Relaxed point defects in Zr2CoAl3 (R-3m)

Each is one defect in a periodic cell, named by the atoms that it adds and removes. Nearby atoms may have rearranged, and its site needn't be the most stable one. Unless it was free, the lattice is the bulk crystal's, which may come from another functional.

One Zr vacancy (Al24Co8Zr15, net moment 0.3 μB), relaxed in r2SCAN:
47
Lattice="5.248 -3.0257 -8.4064 0 6.0515 16.8127 0 -6.0594 8.4092" pbc="T T T"
Al 1.304 -0.755 -2.076
Co 2.636 -4.542 -0.001
Zr 2.624 -1.517 0.518
Al 2.629 -6.058 2.097
Al 1.316 -3.779 2.094
Al 3.944 -3.78 2.107
Al 3.932 0.751 2.1
Zr 2.495 -1.436 3.734
Zr 2.638 -4.541 4.707
Al 3.906 -6.788 6.323
Al 0 -4.557 6.338
Al 1.322 -2.315 6.316
Al 3.934 -2.274 6.288
Al 2.666 0.008 6.319
Al 3.944 2.271 6.33
Zr 0 -0.002 7.771
Zr 2.628 -4.54 7.897
Co 2.612 -1.516 8.405
Co 0 3.025 8.405
Zr 0 -3.034 8.92
Zr 2.624 1.509 8.924
Al 1.316 -5.302 10.466
Al 2.619 -3.032 10.504
Al 1.304 -0.754 10.514
Al 3.932 -0.753 10.5
Al 0 1.502 10.514
Al 1.316 3.776 10.506
Zr 0 -3.179 12.145
Zr 2.753 1.59 12.14
Co 2.707 -4.485 12.617
Co 0 -0.002 12.6
Zr 2.61 -1.515 13.113
Zr 0 3.002 13.115
Al 1.342 -3.763 14.729
Al 0 -1.518 14.694
Al 3.926 0.711 14.722
Al 1.314 0.751 14.695
Al 2.582 3.034 14.726
Zr 2.62 -1.514 16.303
Zr 0 3.022 16.303
Co 0 6.049 16.804
Zr 0 -0.013 17.325
Al 3.932 -2.276 18.873
Al 0 4.533 18.877
Zr 0 0.009 20.511
Co 2.541 -1.46 21.023
Co 0 2.892 21.019

One Co vacancy (Al24Co7Zr16, net moment 6.6 μB), relaxed in r2SCAN:
47
Lattice="5.248 -3.0257 -8.4064 0 6.0515 16.8127 0 -6.0594 8.4092" pbc="T T T"
Al 3.926 -2.26 -6.274
Co 2.624 -1.513 -4.203
Al 3.94 -5.295 -2.1
Al 2.632 -3.031 -2.098
Al 3.939 -0.766 -2.118
Co 2.624 -4.543 0.001
Zr 2.663 -1.536 0.519
Al 3.933 -3.785 2.102
Al 0 -1.526 2.123
Al 1.322 0.766 2.132
Zr 2.622 -1.509 3.682
Co 0 -3.03 4.205
Co 2.624 1.513 4.203
Zr 2.622 -4.55 4.727
Zr 0 -0.007 4.711
Al 1.308 -2.269 6.307
Al 3.933 -2.275 6.307
Al 2.616 -0.005 6.308
Al 1.309 2.26 6.288
Zr 2.663 -4.523 7.891
Zr 0 -0.002 7.901
Co 2.624 -1.517 8.408
Co 0 3.026 8.406
Zr 0 -2.993 8.933
Zr 2.585 1.49 8.925
Al 3.939 -5.294 10.527
Al 2.632 -3.029 10.508
Al 1.315 -0.759 10.508
Al 3.94 -0.764 10.509
Al 0 1.512 10.524
Zr 0 -3.034 12.079
Zr 2.626 1.517 12.089
Co 0 -0.004 12.611
Zr 2.626 -1.524 13.133
Zr 0 3.026 13.143
Al 3.926 -3.8 14.683
Al 0 -1.519 14.698
Al 1.315 0.751 14.714
Zr 2.585 -1.498 16.297
Zr 0 2.985 16.289
Zr 0 -0.006 17.321
Al 1.309 -2.268 18.934
Al 2.616 -0.003 18.914
Al 1.308 2.261 18.915
Zr 0 -0.001 20.511
Al 1.322 -0.774 23.09
Al 0 1.518 23.099

One Al vacancy (Al23Co8Zr16), relaxed in r2SCAN:
47
Lattice="5.248 -3.0257 -8.4064 0 6.0515 16.8127 0 -6.0594 8.4092" pbc="T T T"
Zr 5.19 -3.028 -3.713
Al 2.624 -3.028 -2.101
Zr 5.191 -3.028 -0.488
Co 2.624 -4.533 0.009
Zr 5.247 -6.052 0.503
Zr 2.624 -1.507 0.515
Al 2.624 -6.058 2.104
Al 1.316 -3.779 2.124
Al 3.932 -3.779 2.124
Al 0 -1.515 2.103
Zr 5.247 -6.063 3.705
Zr 2.624 -1.477 3.722
Co 0.011 -3.002 4.213
Co 5.237 -3.002 4.213
Co 2.624 1.51 4.211
Zr 2.624 -4.52 4.722
Al 1.314 -6.807 6.311
Al 3.934 -6.807 6.311
Al 0 -4.545 6.307
Al 1.326 -2.195 6.327
Al 3.922 -2.195 6.327
Al 1.326 2.191 6.285
Al 3.922 2.191 6.285
Zr 2.624 -4.541 7.905
Co 2.624 -1.515 8.401
Co 0.011 2.998 8.398
Co 5.237 2.998 8.398
Zr 2.624 1.473 8.89
Al 1.306 -5.301 10.503
Al 3.942 -5.301 10.503
Al 2.624 -3.032 10.511
Al 1.306 -0.762 10.518
Al 3.942 -0.762 10.518
Al 0 1.511 10.509
Al 1.316 3.775 10.488
Al 3.932 3.775 10.488
Zr 2.624 1.502 12.096
Co 2.624 4.53 12.602
Zr 2.624 -1.522 13.116
Zr 0.058 3.024 13.1
Al 0 -1.519 14.713
Al 1.314 0.744 14.71
Al 3.934 0.744 14.71
Zr 2.624 -1.544 16.298
Zr 0.057 3.023 16.324
Zr 0.001 0 17.315
Zr 0.001 -0.012 20.518
